Relaxed structures from a DFT study of these cases:
- an O vacancy with added 2 H near the interface of amorphous SiO2 on amorphous InGaZnO4 (model 2)
- an O vacancy near the interface of amorphous SiO2 on amorphous InGaZnO4 (model 2)

They can include metastable forms and reference structures, such as a clean host or a free molecule. Learned potentials proposed many of the starting structures, and made any amorphous part.

A periodic cell (Ga20H2In20O149Si35Zn20, charge +4), relaxed in r2SCAN:
246
Lattice="11 0 0 0 11 0 0 0 26.7144" pbc="T T T"
O 4.719 3.08 0.046
H 8.831 9.495 0.004
O 6.887 1.265 0.242
O 3.52 9.036 0.151
Zn 8.901 0.927 0.272
Zn 10.483 3.217 0.443
O 7.248 3.773 0.656
O 6.77 6.779 0.716
O 9.344 10.017 0.658
Zn 5.683 0.007 0.938
O 6.655 9.333 0.931
Ga 2.517 10.533 1.232
Zn 0.448 6.022 1.406
Zn 2.98 7.665 1.416
Zn 2.171 2.676 1.55
O 9.351 2.184 1.741
O 0.65 4.088 1.75
O 1.268 9.187 1.722
O 9.348 5.936 1.815
O 4.043 6.102 1.765
O 4.146 0.061 1.92
O 1.55 0.936 2.119
H 9.617 5.034 2.068
Zn 10.648 0.897 2.644
In 5.811 6.67 2.6
In 8.1 9.496 2.559
In 7.888 3.26 2.852
O 1.45 6.759 2.891
O 2.906 3.396 3.14
O 3.46 8.698 3.216
O 6.251 2.197 3.42
O 9.58 10.52 3.384
In 2.99 5.451 3.487
O 7.457 7.739 3.488
O 6.954 5.157 3.604
Ga 1.574 8.52 3.614
Ga 4.559 10.13 3.64
O 6.471 10.435 3.633
In 0.412 3.721 3.843
Ga 8.7 6.194 3.817
Zn 4.432 2.504 3.892
O 9.395 4.31 3.994
Zn 1.912 0.829 4.249
O 0.238 1.791 4.378
O 3.86 0.654 4.492
O 4.581 6.424 4.477
Ga 6.879 0.958 4.65
O 1.124 10.028 4.589
O 9.952 7.092 4.735
O 8.545 1.63 5.019
Zn 9.838 0.068 5.207
O 1.614 4.805 5.218
Ga 5.847 5.181 5.288
O 4.504 3.822 5.442
Zn 6.847 8.605 5.39
O 1.905 7.761 5.477
O 4.918 9.232 5.462
Ga 3.787 7.767 5.669
O 6.652 6.747 6.15
In 0.245 6.42 6.197
O 8.269 9.754 6.153
In 9.142 3.169 6.311
Ga 2.812 3.717 6.253
O 7.132 4.183 6.29
O 6.134 1.004 6.361
O 2.474 1.867 6.386
Ga 1.138 9.532 6.414
In 4.126 0.283 6.575
O 10.976 0.024 6.8
O 9.604 5.161 6.945
O 4.011 6.722 7.15
Ga 7.887 5.797 7.175
O 2.748 9.838 7.253
Ga 0.903 1.48 7.418
Zn 6.264 2.796 7.35
O 10.948 3.021 7.368
O 10.957 8.401 7.42
Zn 7.642 0.27 7.53
Ga 9.133 8.9 7.572
O 8.109 2.17 8.013
O 2.867 4.181 7.999
O 1.013 6.102 8.206
Zn 5.649 7.038 8.178
O 8.473 7.312 8.176
Ga 2.9 6.032 8.454
O 4.441 0.633 8.629
Zn 0.019 4.457 8.723
Zn 3.331 2.498 8.9
O 6.928 5.546 8.87
O 5.544 8.772 8.913
O 8.371 10.041 8.852
O 5.462 3.069 9.023
O 1.67 1.419 9.081
In 3.645 9.669 9.185
Ga 0.641 7.87 9.273
O 2.55 7.751 9.55
Ga 8.57 2.633 9.775
O 4.278 5.911 9.768
Ga 8.709 6.226 9.76
Ga 5.632 4.638 9.947
O 9.346 4.397 9.987
O 0.458 9.604 10.049
O 9.956 1.485 10.078
Zn 9.765 10.556 10.167
O 10.325 7.074 10.255
In 6.95 8.949 10.431
In 5.241 1.368 10.528
Ga 0.666 1.956 10.51
O 3.697 2.737 10.823
O 0.952 3.812 10.752
O 7.34 2.123 11.069
O 7.847 7.103 11.125
O 3.494 10.562 11.058
Ga 3.705 7.078 11.207
O 6.054 10.643 11.327
O 8.665 9.718 11.601
Ga 2.634 3.902 11.671
O 5.964 4.733 11.722
In 1.566 10.109 11.739
Zn 10.55 4.658 11.94
O 5.321 7.906 11.856
O 0.906 1.099 12.088
O 2.987 5.65 12.206
In 9.647 7.931 12.272
O 2.704 8.246 12.303
In 7.528 0.342 12.575
Zn 6.982 3.378 12.663
O 10.775 6.288 12.838
In 6.699 6.392 12.788
In 4.344 9.635 12.844
Zn 1.438 7.052 13.233
O 0.311 9.044 13.283
O 2.498 3.411 13.418
O 6.116 1.884 13.457
O 8.109 4.746 13.484
O 10.332 3.462 13.581
O 9.017 0.755 13.815
O 8.158 7.562 13.809
O 2.441 10.476 13.79
In 0.894 2.067 13.921
O 5.682 10.516 14.137
In 3.428 5.037 14.281
O 5.244 6.2 14.363
Si 1.132 9.838 14.483
Si 9.179 4.11 14.565
Si 5.594 1.027 14.756
O 0.164 0.06 14.973
O 2.156 6.489 15.082
Si 9.517 10.987 15.121
O 4.116 1.49 15.22
Si 8.153 8.104 15.343
O 8.929 9.506 15.264
O 8.293 3.032 15.386
O 4.011 8.233 15.554
O 1.617 2.444 15.746
O 9.849 5.03 15.731
Si 5.274 7.214 15.672
O 1.422 8.897 15.748
O 6.581 8.12 15.755
O 6.592 1.185 16.023
Si 3.141 2.374 16.15
O 3.862 3.944 16.137
Si 2.519 7.76 16.056
O 9.183 0.787 16.468
Si 7.992 1.872 16.47
O 8.874 7.255 16.487
O 5.039 6.201 16.91
Si 9.395 5.847 17.067
Si 4.633 4.72 17.408
O 2.574 7.531 17.634
O 3.169 1.916 17.682
O 5.919 3.887 17.817
O 8.227 5.087 17.889
O 7.999 2.436 17.973
O 10.563 6.17 18.137
O 0.76 0.73 18.416
Si 7.399 3.835 18.478
O 3.618 4.791 18.635
Si 2.02 1.73 18.798
Si 2.591 7.891 19.214
O 1.371 3.134 19.269
O 9.873 9.74 19.266
O 2.998 9.423 19.517
Si 10.862 0.015 19.572
Si 10.854 6.521 19.697
O 1.143 7.483 19.786
O 2.888 1.059 19.996
O 3.67 6.999 20.006
O 7.348 3.813 20.088
Si 3.767 5.404 20.136
O 9.917 1.093 20.364
O 9.688 7.386 20.442
O 0.077 5.112 20.491
Si 1.221 3.972 20.639
Si 9.286 8.944 20.591
Si 2.553 10.585 20.559
O 0.953 10.492 20.67
O 5.196 5.116 20.762
O 2.606 4.724 21.021
O 7.691 8.992 20.967
Si 6.505 4.411 21.322
Si 9.379 0.535 21.788
O 0.944 2.891 21.825
O 7.759 0.489 21.927
O 9.798 9.921 21.856
O 3.182 10.493 22.029
O 7.394 5.527 22.067
Si 7.234 9.959 22.206
O 5.647 9.826 22.334
O 6.032 3.257 22.359
O 10.023 1.44 22.967
Si 4.421 10.6 23.021
Si 0.429 2.207 23.163
O 4.93 1.083 23.418
O 9.557 4.882 23.408
Si 8.235 5.841 23.381
O 8.899 7.324 23.383
Si 5.392 2.599 23.653
O 7.824 9.643 23.723
O 1.392 1.168 24.002
O 4.026 3.342 24.223
O 0.387 3.358 24.319
Si 8.883 8.604 24.342
O 0.884 5.912 24.366
O 3.942 9.904 24.409
Si 10.715 4.795 24.491
O 7.368 5.621 24.715
O 3.104 7.368 24.837
O 10.332 9.109 24.819
O 6.483 2.743 24.878
Si 2.054 6.291 25.409
Si 3.994 8.631 25.367
O 5.548 8.163 25.462
Si 1.211 1.216 25.606
Si 3.49 3.479 25.722
O 8.195 8.165 25.83
O 10.115 4.816 26.05
O 2.794 4.926 25.954
O 10.725 1.544 26.208
O 2.314 2.372 26.232
O 1.65 10.789 26.248
Si 6.324 2.745 26.484
Si 6.719 8.133 26.534
In 8.151 5.481 26.551
In 0.317 9.118 26.562
O 1.292 7.036 26.685

A periodic cell (Ga20H2In20O149Si35Zn20, charge +4), relaxed in r2SCAN:
246
Lattice="11 0 0 0 11 0 0 0 26.7144" pbc="T T T"
O 4.733 3.112 0.002
O 1.238 6.996 0.015
H 8.8 9.549 0.002
O 6.915 1.308 0.233
O 3.474 9.025 0.152
Zn 8.938 1.001 0.261
Zn 10.565 3.264 0.518
O 7.235 3.83 0.583
H 5.56 6.249 0.551
O 6.448 6.707 0.61
O 9.307 10.057 0.662
O 6.613 9.276 0.954
Zn 5.781 0.071 1.06
Ga 2.538 10.534 1.231
Zn 2.895 7.606 1.364
Zn 0.222 6.034 1.537
Zn 2.239 2.665 1.572
O 9.372 2.242 1.743
O 4.194 6.185 1.703
O 0.763 4.103 1.821
O 9.255 6.029 1.762
O 1.278 9.208 1.764
O 4.167 0.062 1.911
O 1.585 0.943 2.124
Zn 10.684 0.955 2.628
In 8.153 9.529 2.559
In 7.875 3.447 2.674
O 1.547 6.768 2.803
In 5.712 6.955 2.847
O 3.179 3.388 3.018
O 3.56 8.663 3.18
In 3.013 5.389 3.374
O 9.613 10.586 3.363
O 6.426 2.272 3.483
O 6.917 5.26 3.547
O 7.492 7.813 3.509
O 6.5 10.538 3.514
Ga 8.753 6.172 3.644
Ga 1.643 8.507 3.614
Ga 4.599 10.142 3.634
Zn 4.574 2.476 3.914
In 0.303 3.763 3.855
O 9.294 4.234 4.099
Zn 1.953 0.862 4.255
O 0.267 1.813 4.367
O 3.902 0.653 4.487
O 4.512 6.365 4.523
Ga 6.992 0.969 4.649
O 10.095 6.976 4.551
O 1.19 10.03 4.586
O 1.656 4.774 5.141
Zn 9.982 10.992 5.195
Ga 5.88 5.145 5.263
O 8.606 1.406 5.4
O 4.997 9.189 5.395
O 4.57 3.769 5.479
O 1.931 7.753 5.456
Zn 6.905 8.576 5.473
Ga 3.807 7.777 5.711
O 6.641 6.724 6.142
O 8.366 9.671 6.101
Ga 2.842 3.711 6.21
In 0.263 6.422 6.168
O 6.152 1.005 6.332
In 9.155 3.218 6.293
O 7.161 4.186 6.287
O 2.495 1.86 6.356
Ga 1.206 9.519 6.418
In 4.167 0.307 6.575
O 0.071 0.005 6.822
O 9.622 5.216 6.966
Ga 7.883 5.803 7.181
O 4.03 6.746 7.185
O 2.861 9.758 7.197
Zn 6.276 2.786 7.338
O 10.976 3.056 7.334
Zn 7.863 0.383 7.378
Ga 0.927 1.514 7.403
O 10.989 8.384 7.393
Ga 9.168 8.897 7.583
O 8.131 2.263 8.043
O 2.882 4.182 7.958
O 1.032 6.107 8.193
Zn 5.656 7.02 8.231
O 8.44 7.338 8.189
Ga 2.91 6.018 8.453
O 4.417 0.64 8.631
Zn 0.014 4.477 8.707
O 8.429 10.112 8.786
Zn 3.346 2.523 8.895
O 6.939 5.535 8.883
O 5.569 8.774 8.914
O 5.467 3.063 9.012
O 1.681 1.452 9.07
In 3.67 9.665 9.184
Ga 0.665 7.876 9.264
O 2.568 7.752 9.554
Ga 8.576 2.668 9.799
O 4.281 5.898 9.773
Ga 8.713 6.247 9.764
O 9.368 4.43 10.015
Ga 5.633 4.619 9.957
O 0.499 9.626 10.013
O 9.965 1.516 10.088
Zn 9.804 10.581 10.128
O 10.326 7.115 10.236
In 6.989 8.99 10.4
In 5.244 1.367 10.516
Ga 0.679 1.978 10.503
O 0.966 3.83 10.75
O 3.723 2.767 10.818
O 7.344 2.15 11.086
O 7.851 7.132 11.123
O 3.512 10.567 11.055
Ga 3.709 7.082 11.208
O 6.074 10.656 11.325
O 8.693 9.75 11.563
Ga 2.64 3.911 11.671
O 5.965 4.748 11.729
In 1.578 10.117 11.73
Zn 10.536 4.671 11.922
O 5.318 7.912 11.855
O 0.923 1.11 12.075
O 2.986 5.659 12.21
In 9.649 7.955 12.266
O 2.703 8.254 12.299
In 7.554 0.377 12.553
Zn 6.964 3.394 12.689
O 10.768 6.303 12.819
In 6.697 6.416 12.783
In 4.352 9.638 12.843
Zn 1.441 7.046 13.214
O 0.307 9.063 13.268
O 2.505 3.409 13.415
O 6.12 1.881 13.465
O 8.101 4.768 13.491
O 10.324 3.477 13.572
O 9.034 0.764 13.811
O 8.153 7.592 13.803
O 2.442 10.48 13.786
In 0.882 2.076 13.905
O 5.675 10.512 14.149
In 3.434 5.032 14.281
O 5.247 6.196 14.369
Si 1.132 9.841 14.475
Si 9.172 4.12 14.562
Si 5.593 1.023 14.762
O 0.167 0.059 14.98
Si 9.52 -0.001 15.125
O 2.15 6.482 15.063
O 4.114 1.491 15.224
Si 8.151 8.117 15.343
O 8.912 9.528 15.275
O 8.281 3.038 15.374
O 4.008 8.219 15.575
O 1.6 2.446 15.73
O 9.842 5.028 15.738
Si 5.273 7.203 15.684
O 1.42 8.89 15.733
O 6.583 8.104 15.771
O 6.591 1.189 16.03
Si 2.507 7.745 16.046
Si 3.121 2.366 16.144
O 3.842 3.936 16.145
O 9.187 0.808 16.468
Si 7.989 1.886 16.469
O 8.898 7.271 16.474
O 5.036 6.184 16.918
Si 9.373 5.851 17.063
Si 4.613 4.708 17.415
O 2.532 7.486 17.621
O 3.121 1.889 17.671
O 5.888 3.862 17.837
O 8.166 5.114 17.853
O 8.002 2.461 17.97
O 10.518 6.139 18.166
O 0.691 0.724 18.432
Si 7.379 3.851 18.473
O 3.598 4.785 18.642
Si 1.969 1.717 18.786
Si 2.546 7.869 19.195
O 1.342 3.132 19.253
O 9.819 9.714 19.306
O 2.944 9.41 19.462
Si 10.809 10.996 19.593
Si 10.822 6.497 19.72
O 1.102 7.472 19.783
O 2.839 1.042 19.98
O 3.623 6.993 20.008
O 7.348 3.858 20.087
Si 3.745 5.399 20.141
O 9.862 1.058 20.406
O 0.066 5.092 20.517
O 9.661 7.356 20.483
Si 2.515 10.56 20.522
Si 1.209 3.946 20.638
Si 9.26 8.914 20.64
O 0.917 10.467 20.671
O 5.184 5.144 20.764
O 2.596 4.694 21.025
O 7.669 8.954 21.042
Si 6.474 4.402 21.325
Si 9.36 0.498 21.843
O 0.939 2.833 21.798
O 9.783 9.885 21.905
O 7.743 0.442 22.029
O 3.179 10.438 21.971
O 7.335 5.468 22.17
O 5.967 3.205 22.296
Si 7.215 9.911 22.289
O 5.629 9.78 22.428
O 10.025 1.416 22.999
Si 4.367 10.578 23.013
Si 0.445 2.173 23.157
O 4.856 1.068 23.39
O 9.539 4.803 23.438
Si 8.215 5.755 23.462
O 8.88 7.243 23.453
Si 5.346 2.576 23.614
O 7.805 9.567 23.804
O 1.392 1.129 24.008
O 4 3.347 24.195
O 0.453 3.347 24.287
O 0.863 5.911 24.356
Si 8.855 8.516 24.41
O 3.811 9.922 24.393
Si 10.732 4.755 24.49
O 6.461 2.705 24.818
O 7.403 5.553 24.836
O 3.046 7.362 24.861
O 10.285 9.023 24.913
Si 1.998 6.279 25.438
O 5.482 8.226 25.39
Si 3.903 8.658 25.35
Si 1.211 1.211 25.614
Si 3.476 3.476 25.701
O 8.127 8.053 25.903
O 2.783 4.924 25.956
O 10.182 4.778 26.053
O 10.739 1.589 26.218
O 2.331 2.353 26.225
O 1.613 10.779 26.272
Si 6.331 2.771 26.424
Si 6.613 8.167 26.488
In 8.289 5.56 26.644
In 0.31 9.092 26.627

A periodic cell (Ga20H2In20O149Si35Zn20, charge +2), relaxed in r2SCAN:
246
Lattice="11 0 0 0 11 0 0 0 26.7144" pbc="T T T"
In 8.305 5.48 0.039
O 3.43 9.067 0.049
O 6.962 1.253 0.134
O 1.617 6.363 0.176
Zn 8.947 1.083 0.278
In 10.73 8.926 0.374
Zn 10.729 3.356 0.593
O 7.118 3.796 0.574
H 1.431 5.578 0.742
Zn 5.657 0.075 0.784
O 6.927 6.888 0.776
O 6.573 9.394 0.952
Ga 2.397 10.558 1.045
O 9.498 10.452 1.169
Zn 2.758 7.674 1.316
O 4.061 6.336 1.704
O 4.089 0.063 1.759
O 9.442 2.419 1.758
Zn 2.329 2.549 1.881
O 1.014 4.108 1.881
O 1.487 9.183 1.884
O 1.469 0.907 2.011
O 9.147 5.538 2.011
Zn 10.691 6.797 2.27
Zn 10.495 0.838 2.547
In 8.073 9.581 2.518
In 5.809 6.763 2.606
In 7.89 3.465 2.685
O 3.556 3.441 2.936
O 1.519 6.877 2.925
In 2.956 5.375 3.275
O 6.571 2.13 3.505
O 7.503 7.773 3.49
Ga 4.532 10.361 3.45
O 6.83 5.182 3.645
O 8.894 0.084 3.657
Ga 1.648 8.644 3.714
O 3.56 8.831 3.746
O 6.362 10.321 3.75
In 0.145 3.784 3.777
Ga 8.57 6.067 3.819
Zn 4.774 2.51 4.08
O 0.207 1.797 4.233
O 9.203 4.177 4.346
O 10.142 6.865 4.333
O 4.516 6.384 4.427
O 3.861 0.715 4.509
Zn 1.902 0.927 4.453
Ga 7.321 0.848 4.622
O 0.928 10.116 4.654
O 1.591 4.761 5.071
Zn 10.074 0.208 5.239
Zn 6.904 8.747 5.249
Ga 5.764 5.245 5.363
Ga 3.758 7.828 5.491
O 1.817 7.863 5.548
O 4.54 3.793 5.593
O 8.684 1.512 5.77
O 5.072 9.12 6.001
O 8.386 9.667 6.084
Ga 2.764 3.744 6.195
In 0.247 6.464 6.151
O 6.654 6.843 6.152
O 6.226 1.052 6.28
O 2.363 1.918 6.295
O 7.061 4.323 6.408
In 9.111 3.417 6.465
Ga 1.105 9.595 6.509
In 4.35 0.152 6.556
O 0.022 0.102 6.962
O 9.538 5.471 6.981
O 3.996 6.749 7.028
Zn 6.233 2.8 7.335
Ga 7.756 5.915 7.34
O 2.73 9.956 7.269
Zn 7.968 0.561 7.423
O 10.892 8.425 7.447
Ga 0.907 1.615 7.471
O 10.959 3.186 7.474
Zn 5.564 7.814 7.559
Ga 9.066 8.942 7.607
O 2.793 4.223 7.958
O 8.093 2.435 8.184
O 1.079 6.197 8.196
Ga 2.992 6.088 8.399
O 8.229 7.5 8.38
O 4.455 0.708 8.605
O 8.412 10.231 8.804
Zn 3.39 2.6 8.901
Zn 0.273 4.522 8.87
O 5.417 3.158 9.025
O 1.724 1.518 9.108
O 7.24 5.321 9.07
O 5.437 8.845 9.08
In 3.549 9.813 9.211
Ga 0.685 7.912 9.254
O 2.601 7.823 9.547
O 4.229 5.868 9.807
Ga 8.759 6.248 9.844
Ga 8.659 2.8 9.877
Ga 5.698 4.74 9.936
O 0.553 9.673 10.04
Zn 9.858 10.639 10.082
O 10.014 1.581 10.162
O 9.546 4.476 10.186
O 10.354 7.17 10.257
In 7.034 8.99 10.366
In 5.311 1.418 10.468
Ga 0.746 2.03 10.555
O 1.082 3.885 10.792
O 3.714 2.701 10.878
O 7.392 2.217 11.121
O 3.513 10.671 11.094
Ga 3.748 7.147 11.161
O 7.908 7.169 11.21
O 6.123 10.695 11.329
O 8.754 9.788 11.547
Ga 2.773 3.983 11.686
O 5.933 4.807 11.761
In 1.595 10.16 11.786
Zn 10.601 4.73 11.95
O 5.353 7.941 11.88
O 0.945 1.152 12.13
O 3.037 5.745 12.252
In 9.682 7.998 12.294
O 2.747 8.321 12.288
In 7.656 0.45 12.479
Zn 6.939 3.447 12.688
In 6.712 6.467 12.812
In 4.426 9.709 12.787
O 10.826 6.359 12.863
Zn 1.501 7.118 13.218
O 0.353 9.094 13.346
O 2.564 3.495 13.445
O 6.216 1.882 13.488
O 8.101 4.795 13.528
O 10.352 3.509 13.59
O 9.058 0.774 13.848
O 2.488 10.519 13.833
In 0.949 2.151 13.924
O 8.188 7.629 13.861
O 5.676 10.513 14.197
In 3.476 5.133 14.299
O 5.293 6.276 14.442
Si 1.186 9.893 14.535
Si 9.19 4.142 14.567
Si 5.651 1.032 14.762
O 0.212 0.112 15.025
O 2.201 6.567 15.123
Si 9.567 0.029 15.156
O 4.178 1.563 15.193
O 8.983 9.553 15.347
O 8.317 3.066 15.409
Si 8.204 8.152 15.393
O 9.88 5.051 15.735
O 4.063 8.285 15.699
O 1.664 2.504 15.757
Si 5.325 7.268 15.762
O 1.479 8.971 15.821
O 6.646 8.153 15.866
O 6.624 1.201 16.059
Si 3.199 2.426 16.125
Si 2.555 7.813 16.127
O 3.912 3.995 16.154
O 9.226 0.84 16.502
Si 8.018 1.906 16.489
O 8.957 7.296 16.519
O 5.086 6.236 16.993
Si 9.44 5.866 17.065
Si 4.662 4.747 17.442
O 3.223 1.912 17.645
O 2.564 7.539 17.709
O 5.941 3.915 17.877
O 8.248 5.132 17.883
O 8.026 2.481 17.993
O 10.62 6.133 18.142
O 0.809 0.661 18.328
Si 7.436 3.884 18.498
Si 2.047 1.692 18.721
O 3.622 4.769 18.654
O 1.363 3.079 19.199
O 9.943 9.644 19.163
Si 2.596 7.837 19.3
Si 10.87 10.97 19.463
Si 10.867 6.446 19.714
O 2.991 9.36 19.652
O 2.904 1.02 19.923
O 1.154 7.404 19.873
O 7.424 3.904 20.11
O 3.666 6.921 20.082
O 9.845 1.038 20.156
Si 3.752 5.318 20.18
O 9.684 7.327 20.419
O 0.058 5.017 20.478
Si 9.27 8.888 20.469
Si 1.192 3.856 20.606
O 0.912 10.528 20.644
Si 2.519 10.603 20.58
O 7.652 8.929 20.71
O 5.167 5.004 20.825
O 2.571 4.61 21.019
Si 6.503 4.322 21.368
O 7.608 0.432 21.569
Si 9.228 0.531 21.567
O 0.887 2.708 21.717
O 9.691 9.92 21.732
O 5.47 9.723 21.907
Si 7.063 9.913 21.878
O 3.086 10.645 22.078
O 6.059 3.011 22.214
O 7.271 5.397 22.277
O 9.79 1.474 22.753
Si 4.433 10.452 22.914
Si 0.258 2.109 23.066
O 8.704 7.408 23.314
O 5.214 0.778 23.43
O 9.598 5.03 23.401
O 7.526 9.675 23.442
Si 8.206 5.863 23.492
Si 5.494 2.362 23.556
O 1.03 0.949 23.93
H 10.625 9.668 23.855
O 4.035 2.937 24.029
O 0.32 3.308 24.141
Si 8.585 8.737 24.196
O 3.968 9.625 24.214
O 0.969 5.805 24.396
Si 10.729 4.752 24.486
O 10.043 9.406 24.58
O 6.556 2.73 24.751
O 7.502 5.687 24.909
O 3.147 7.175 24.919
Si 2.218 5.965 25.398
Si 3.981 8.507 25.358
Si 3.489 3.062 25.537
O 5.529 8.083 25.537
Si 1.01 1.051 25.564
O 2.956 4.567 25.701
O 8.108 8.449 25.728
O 2.308 2.029 26.014
O 10.169 4.732 26.026
O 10.652 1.699 26.176
O 1.263 10.592 26.228
Si 6.353 2.702 26.362
O 4.72 2.736 26.581
Si 6.742 8.198 26.563

A periodic cell (Ga20H2In20O149Si35Zn20, charge +2), relaxed in r2SCAN:
246
Lattice="11 0 0 0 11 0 0 0 26.7144" pbc="T T T"
In 8.318 5.612 0.045
H 0.671 6.364 0.009
O 3.492 9.029 0.145
Zn 9.047 1.2 0.254
O 7.044 1.335 0.254
O 7.288 3.84 0.55
Zn 10.786 3.558 0.607
O 6.689 6.853 0.745
O 9.822 10.609 1.028
O 6.925 9.441 1.126
Ga 2.678 10.573 1.137
Zn 2.701 7.623 1.322
O 3.889 6.197 1.654
O 1.445 9.217 1.713
Zn 6.142 0.547 1.757
O 9.555 2.488 1.766
Zn 2.422 2.56 1.762
O 4.331 10.949 1.872
O 1.069 4.058 2.01
O 9.092 5.535 2.029
H 6.511 9.25 1.994
O 1.695 0.861 2.162
Zn 10.626 0.848 2.447
Zn 10.453 6.959 2.543
In 9 9.128 2.507
In 7.877 3.383 2.638
In 5.649 6.532 2.59
O 1.354 6.872 2.837
O 3.631 3.383 2.922
In 2.74 5.245 3.168
O 6.551 1.873 3.288
O 7.324 7.563 3.473
O 8.903 10.911 3.548
O 6.687 4.962 3.612
Ga 1.527 8.593 3.631
O 3.427 8.674 3.61
Ga 4.478 10.171 3.592
O 6.319 10.196 3.632
In 0.032 3.704 3.786
Ga 8.386 5.959 3.856
Zn 4.761 2.38 4.08
O 0.155 1.714 4.191
Zn 1.898 0.876 4.332
O 9.087 4.083 4.341
O 4.357 6.21 4.395
O 3.832 0.612 4.534
Ga 7.326 0.599 4.546
O 9.944 6.729 4.508
O 0.876 10.053 4.581
O 1.516 4.679 5.043
Zn 10.085 0.221 5.137
Zn 6.833 8.609 5.098
Ga 5.648 5.118 5.347
Ga 3.624 7.678 5.42
O 1.7 7.783 5.493
O 4.507 3.618 5.628
O 8.611 1.413 5.668
O 4.939 9.027 5.801
O 8.21 9.587 6.043
O 6.542 6.717 6.115
O 6.165 0.942 6.19
O 2.28 1.832 6.243
Ga 2.695 3.647 6.151
In 0.152 6.368 6.203
O 6.991 4.221 6.375
In 9.013 3.304 6.457
Ga 1.034 9.508 6.452
In 4.282 0.066 6.553
O 10.952 0.014 6.893
O 3.899 6.695 6.999
O 9.46 5.333 7.078
O 2.651 9.87 7.239
Zn 7.871 0.449 7.344
Zn 6.127 2.697 7.281
Ga 7.659 5.812 7.316
Ga 0.843 1.52 7.43
O 10.881 3.083 7.427
O 10.803 8.35 7.406
Zn 5.483 7.772 7.457
Ga 8.966 8.859 7.538
O 2.734 4.152 7.905
O 8.003 2.311 8.139
O 1.006 6.117 8.194
O 8.132 7.419 8.318
Ga 2.919 6.005 8.375
O 4.377 0.648 8.572
Zn 0.118 4.452 8.819
O 8.346 10.147 8.751
Zn 3.31 2.539 8.867
O 5.35 3.082 8.989
O 7.155 5.239 9.048
O 5.378 8.828 8.965
O 1.648 1.446 9.075
Ga 0.61 7.853 9.227
In 3.469 9.742 9.183
O 2.528 7.756 9.521
Ga 8.57 2.716 9.832
O 4.156 5.799 9.779
Ga 8.676 6.18 9.793
Ga 5.619 4.66 9.916
O 0.48 9.612 10.003
Zn 9.778 10.575 10.032
O 9.941 1.515 10.116
O 9.457 4.399 10.155
O 10.265 7.11 10.204
In 6.952 8.938 10.303
In 5.235 1.363 10.44
Ga 0.667 1.978 10.519
O 3.643 2.657 10.836
O 1.002 3.828 10.762
O 7.315 2.156 11.092
Ga 3.673 7.09 11.13
O 3.447 10.618 11.056
O 7.832 7.122 11.152
O 6.047 10.636 11.289
O 8.673 9.739 11.502
Ga 2.692 3.929 11.65
O 5.876 4.745 11.738
In 1.526 10.121 11.743
O 5.283 7.896 11.82
Zn 10.52 4.668 11.923
O 0.881 1.113 12.1
O 2.962 5.69 12.218
In 9.615 7.954 12.235
O 2.681 8.274 12.256
In 7.57 0.385 12.461
Zn 6.912 3.402 12.666
O 10.757 6.315 12.806
In 6.66 6.418 12.761
In 4.357 9.66 12.762
Zn 1.437 7.054 13.165
O 0.281 9.064 13.287
O 2.532 3.432 13.412
O 6.153 1.858 13.47
O 8.076 4.756 13.496
O 10.325 3.479 13.593
O 8.987 0.759 13.805
O 8.134 7.59 13.809
O 2.425 10.484 13.789
In 0.916 2.102 13.907
O 5.623 10.493 14.155
In 3.438 5.071 14.261
O 5.251 6.223 14.386
Si 1.117 9.853 14.478
Si 9.161 4.125 14.56
Si 5.603 1.007 14.748
O 0.152 0.078 14.976
Si 9.505 0.012 15.11
O 2.147 6.51 15.055
O 4.137 1.529 15.213
Si 8.148 8.129 15.336
O 8.917 9.534 15.284
O 8.279 3.061 15.409
O 4.009 8.243 15.585
O 1.629 2.467 15.743
O 9.851 5.049 15.722
Si 5.278 7.237 15.689
O 6.587 8.138 15.791
O 1.414 8.916 15.751
O 6.591 1.177 16.035
Si 2.507 7.768 16.035
Si 3.157 2.401 16.137
O 3.863 3.978 16.152
O 9.185 0.818 16.462
Si 7.981 1.888 16.476
O 8.896 7.286 16.475
O 5.061 6.223 16.935
Si 9.404 5.876 17.05
Si 4.65 4.74 17.415
O 2.551 7.495 17.611
O 3.188 1.926 17.668
O 5.933 3.898 17.825
O 8.226 5.117 17.857
O 7.999 2.457 17.987
O 10.554 6.192 18.148
O 0.776 0.759 18.441
Si 7.417 3.872 18.477
O 3.671 4.804 18.673
Si 2.054 1.748 18.797
Si 2.6 7.898 19.177
O 1.435 3.165 19.267
O 9.905 9.755 19.316
O 3.001 9.441 19.43
Si 10.895 0.035 19.605
Si 10.876 6.537 19.704
O 1.163 7.502 19.78
O 2.932 1.065 19.982
O 3.69 7.036 19.99
O 7.399 3.935 20.088
Si 3.82 5.445 20.16
O 9.955 1.114 20.399
O 0.126 5.126 20.483
O 9.736 7.402 20.489
Si 2.604 10.579 20.519
Si 1.276 3.994 20.642
Si 9.347 8.964 20.66
O 1.006 10.502 20.676
O 5.251 5.214 20.814
O 2.655 4.757 21.039
O 7.764 8.996 21.065
Si 6.56 4.475 21.357
Si 9.428 0.567 21.836
O 0.991 2.894 21.801
O 9.872 9.96 21.901
O 7.807 0.496 21.973
O 3.287 10.416 21.952
O 7.422 5.525 22.216
O 6.074 3.243 22.283
Si 7.312 9.963 22.311
O 5.731 9.756 22.43
O 10.065 1.506 22.989
Si 4.472 10.571 23.005
Si 0.481 2.271 23.177
O 4.984 1.069 23.289
O 9.683 5.017 23.423
Si 8.303 5.881 23.508
O 8.868 7.404 23.487
Si 5.468 2.562 23.586
O 7.922 9.732 23.827
O 1.436 1.244 24.022
O 4.118 3.303 24.166
O 1.112 5.956 24.202
O 0.481 3.465 24.273
O 3.926 9.957 24.397
Si 10.872 4.923 24.474
Si 8.932 8.661 24.486
O 6.59 2.664 24.779
O 3.367 7.384 24.814
O 7.545 5.594 24.888
O 10.416 9.115 24.884
Si 2.291 6.287 25.246
Si 4.099 8.731 25.404
Si 1.289 1.36 25.639
O 5.695 8.481 25.566
Si 3.617 3.463 25.683
O 2.977 4.941 25.829
O 8.289 8.222 25.971
O 10.386 5.068 26.062
O 10.861 1.847 26.241
O 2.449 2.42 26.237
O 1.678 10.906 26.253
Si 6.444 2.755 26.388
O 1.41 6.975 26.52
O 4.855 3.071 26.678
Si 6.823 8.239 26.657
In 0.175 9.43 26.711
